Relaxed surfaces of La2Al2PtOs (Pmc21)

Miller indices refer to the conventional cell with roughly a = 4.4 Å, b = 8.0 Å, c = 7.2 Å. A slab's termination, or an adsorbate's site, needn't be the most stable one. Unless it was free, the lattice is the bulk crystal's, which may come from another functional.

A (011) slab (8 Al, 8 La, 4 Os and 4 Pt atoms), relaxed in RPBE with the first 11 atoms held:
24
Lattice="4.3492 0 0 0 11.0737 0 0 0 24.9882" pbc="T T F"
Pt 0 6.467 10.277
Al 2.175 4.928 10.778
La 0 2.593 11.233
Pt 0 10.569 11.534
La 2.175 8.38 11.68
Os 2.175 3.615 13.322
La 0 5.76 13.308
La 2.175 0.633 13.615
Al 0 9.169 14.11
Os 2.175 7.696 14.597
Al 0 2.938 14.718
La 0 1.017 7.776
La 2.175 7.088 8.052
Os 2.175 9.76 8.12
Al 0 4.321 8.694
Os 2.175 2.827 9.131
Al 0 9.198 9.272
Al 2.175 0.27 10.081
Al 2.175 5.046 15.577
Pt 0 0.238 15.816
Al 2.175 9.82 16.086
La 0 7.396 16.713
Pt 0 4.349 16.801
La 2.175 2.114 17.059

A (011) slab (8 Al, 8 La, 4 Os and 4 Pt atoms), relaxed in RPBE with the first 15 atoms held:
24
Lattice="4.3492 0 0 0 11.0737 0 0 0 24.9882" pbc="T T F"
La 0 1.017 6.526
La 2.175 7.088 6.802
Os 2.175 9.76 6.87
Al 0 4.321 7.444
Os 2.175 2.827 7.881
Al 0 9.198 8.022
Al 2.175 0.27 8.831
Pt 0 6.467 9.027
Al 2.175 4.928 9.528
La 0 2.593 9.983
Pt 0 10.569 10.284
La 2.175 8.38 10.43
Os 2.175 3.615 12.072
La 0 5.76 12.058
La 2.175 0.633 12.365
Al 0 9.129 12.963
Al 0 2.883 13.434
Os 2.175 7.626 13.556
Al 2.175 5.015 14.356
Pt 0 0.236 14.574
Al 2.175 9.817 14.868
Pt 0 4.267 15.559
La 0 7.327 15.581
La 2.175 2.083 15.82

A (011) slab (8 Al, 8 La, 4 Os and 4 Pt atoms), relaxed in RPBE with the first 15 atoms held:
24
Lattice="4.3492 0 0 0 11.0737 0 0 0 24.9882" pbc="T T F"
La 2.175 2.114 6.679
Pt 0 4.349 6.937
La 0 7.396 7.025
Al 2.175 9.82 7.652
Pt 0 0.238 7.922
Al 2.175 5.046 8.161
Al 0 2.938 9.02
Os 2.175 7.696 9.142
Al 0 9.169 9.629
La 2.175 0.633 10.123
Os 2.175 3.615 10.416
La 0 5.76 10.43
La 2.175 8.38 12.058
Pt 0 10.569 12.204
La 0 2.593 12.505
Al 2.175 4.932 13.05
Pt 0 6.44 13.644
Al 2.175 0.267 13.652
Al 0 9.174 14.484
Os 2.175 2.794 14.635
Al 0 4.274 15.091
Os 2.175 9.781 15.626
La 2.175 7.114 15.773
La 0 0.993 15.978

A (011) slab with N added as an adsorbate (16 Al, 16 La, 1 N, 8 Os and 8 Pt atoms), relaxed in RPBE with the first 30 atoms held:
49
Lattice="8.6984 0 0 0 11.0737 0 0 0 24.9882" pbc="T T F"
La 2.175 2.114 6.679
La 6.524 2.114 6.679
Pt 0 4.349 6.937
Pt 4.349 4.349 6.937
La 0 7.396 7.025
La 4.349 7.396 7.025
Al 2.175 9.82 7.652
Al 6.524 9.82 7.652
Pt 0 0.238 7.922
Pt 4.349 0.238 7.922
Al 2.175 5.046 8.161
Al 6.524 5.046 8.161
Al 0 2.938 9.02
Al 4.349 2.938 9.02
Os 2.175 7.696 9.142
Os 6.524 7.696 9.142
Al 0 9.169 9.629
Al 4.349 9.169 9.629
La 2.175 0.633 10.123
La 6.524 0.633 10.123
Os 2.175 3.615 10.416
Os 6.524 3.615 10.416
La 0 5.76 10.43
La 4.349 5.76 10.43
La 2.175 8.38 12.058
La 6.524 8.38 12.058
Pt 0 10.569 12.204
Pt 4.349 10.569 12.204
La 0 2.593 12.505
La 4.349 2.593 12.505
Al 2.172 4.878 13.019
Al 6.525 4.878 13.019
Pt 4.347 6.393 13.394
Al 2.181 0.297 13.601
Al 6.525 0.298 13.601
Pt 8.696 6.347 13.587
Al 4.346 8.97 14.415
Al 8.695 8.891 14.526
Os 2.178 2.78 14.618
Os 6.527 2.781 14.619
Al 0.004 4.146 15.126
Al 4.352 4.137 15.291
Os 2.189 9.713 15.429
Os 6.498 9.713 15.427
La 0.01 0.764 15.939
La 2.355 6.725 15.917
La 6.343 6.727 15.92
La 4.357 0.712 15.969
N 4.35 5.724 16.288

A (011) slab with N added as an adsorbate (16 Al, 16 La, 1 N, 8 Os and 8 Pt atoms), relaxed in RPBE with the first 30 atoms held:
49
Lattice="8.6984 0 0 0 11.0737 0 0 0 24.9882" pbc="T T F"
La 0 1.017 6.526
La 4.349 1.017 6.526
La 2.175 7.088 6.802
La 6.524 7.088 6.802
Os 2.175 9.76 6.87
Os 6.524 9.76 6.87
Al 0 4.321 7.444
Al 4.349 4.321 7.444
Os 2.175 2.827 7.881
Os 6.524 2.827 7.881
Al 0 9.198 8.022
Al 4.349 9.198 8.022
Al 2.175 0.27 8.831
Al 6.524 0.27 8.831
Pt 0 6.467 9.027
Pt 4.349 6.467 9.027
Al 2.175 4.928 9.528
Al 6.524 4.928 9.528
La 0 2.593 9.983
La 4.349 2.593 9.983
Pt 0 10.569 10.284
Pt 4.349 10.569 10.284
La 2.175 8.38 10.43
La 6.524 8.38 10.43
Os 2.175 3.615 12.072
Os 6.524 3.615 12.072
La 0 5.76 12.058
La 4.349 5.76 12.058
La 2.175 0.633 12.365
La 6.524 0.633 12.365
Al 4.356 9.11 12.976
Al 8.693 9.109 12.977
Al 4.353 2.89 13.423
Al 8.694 2.891 13.423
Os 2.177 7.664 13.357
Os 6.524 7.679 13.479
Al 2.175 5.068 14.308
Al 6.524 5.101 14.369
Pt 0.006 0.236 14.575
Pt 4.343 0.234 14.575
Al 6.524 9.817 14.864
Al 2.174 9.848 15.026
Pt 0.007 4.328 15.516
Pt 4.342 4.327 15.516
La 6.523 2.111 15.797
La 2.174 2.183 15.81
La 0.187 7.457 15.79
La 4.161 7.456 15.787
N 2.174 8.438 16.261

A (011) slab with N added as an adsorbate (16 Al, 16 La, 1 N, 8 Os and 8 Pt atoms), relaxed in RPBE with the first 30 atoms held:
49
Lattice="8.6984 0 0 0 11.0737 0 0 0 24.9882" pbc="T T F"
La 0 1.017 6.526
La 4.349 1.017 6.526
La 2.175 7.088 6.802
La 6.524 7.088 6.802
Os 2.175 9.76 6.87
Os 6.524 9.76 6.87
Al 0 4.321 7.444
Al 4.349 4.321 7.444
Os 2.175 2.827 7.881
Os 6.524 2.827 7.881
Al 0 9.198 8.022
Al 4.349 9.198 8.022
Al 2.175 0.27 8.831
Al 6.524 0.27 8.831
Pt 0 6.467 9.027
Pt 4.349 6.467 9.027
Al 2.175 4.928 9.528
Al 6.524 4.928 9.528
La 0 2.593 9.983
La 4.349 2.593 9.983
Pt 0 10.569 10.284
Pt 4.349 10.569 10.284
La 2.175 8.38 10.43
La 6.524 8.38 10.43
Os 2.175 3.615 12.072
Os 6.524 3.615 12.072
La 0 5.76 12.058
La 4.349 5.76 12.058
La 2.175 0.633 12.365
La 6.524 0.633 12.365
Al 0.009 9.099 13
Al 4.341 9.099 13
Al 4.358 2.881 13.427
Al 8.69 2.881 13.427
Os 2.175 7.668 13.507
Os 6.524 7.664 13.491
Al 2.175 5.06 14.323
Al 6.524 5.063 14.358
Pt 4.351 0.254 14.577
Pt 8.696 0.254 14.577
Al 6.524 9.814 14.86
Al 2.175 9.887 15.004
Pt 0 4.299 15.531
Pt 4.349 4.299 15.531
La 6.524 2.093 15.822
La 2.175 2.176 15.814
La 0.095 7.392 15.771
La 4.254 7.392 15.771
N 2.175 8.293 15.969

A (011) slab (16 Al, 16 La, 8 Os and 8 Pt atoms), relaxed in RPBE with the first 30 atoms held:
48
Lattice="8.6984 0 0 0 11.0737 0 0 0 24.9882" pbc="T T F"
La 2.175 2.114 6.679
La 6.524 2.114 6.679
Pt 0 4.349 6.937
Pt 4.349 4.349 6.937
La 0 7.396 7.025
La 4.349 7.396 7.025
Al 2.175 9.82 7.652
Al 6.524 9.82 7.652
Pt 0 0.238 7.922
Pt 4.349 0.238 7.922
Al 2.175 5.046 8.161
Al 6.524 5.046 8.161
Al 0 2.938 9.02
Al 4.349 2.938 9.02
Os 2.175 7.696 9.142
Os 6.524 7.696 9.142
Al 0 9.169 9.629
Al 4.349 9.169 9.629
La 2.175 0.633 10.123
La 6.524 0.633 10.123
Os 2.175 3.615 10.416
Os 6.524 3.615 10.416
La 0 5.76 10.43
La 4.349 5.76 10.43
La 2.175 8.38 12.058
La 6.524 8.38 12.058
Pt 0 10.569 12.204
Pt 4.349 10.569 12.204
La 0 2.593 12.505
La 4.349 2.593 12.505
Al 2.174 4.927 13.045
Al 6.524 4.927 13.044
Pt 0.001 6.438 13.638
Pt 4.348 6.437 13.638
Al 2.174 0.271 13.655
Al 6.524 0.272 13.653
Al 0.001 9.174 14.485
Al 4.348 9.173 14.485
Os 2.174 2.801 14.639
Os 6.524 2.802 14.64
Al 0 4.267 15.096
Al 4.349 4.266 15.096
Os 2.175 9.784 15.624
Os 6.523 9.782 15.618
La 2.175 7.11 15.768
La 6.524 7.109 15.768
La 0 0.98 15.986
La 4.349 0.979 15.985
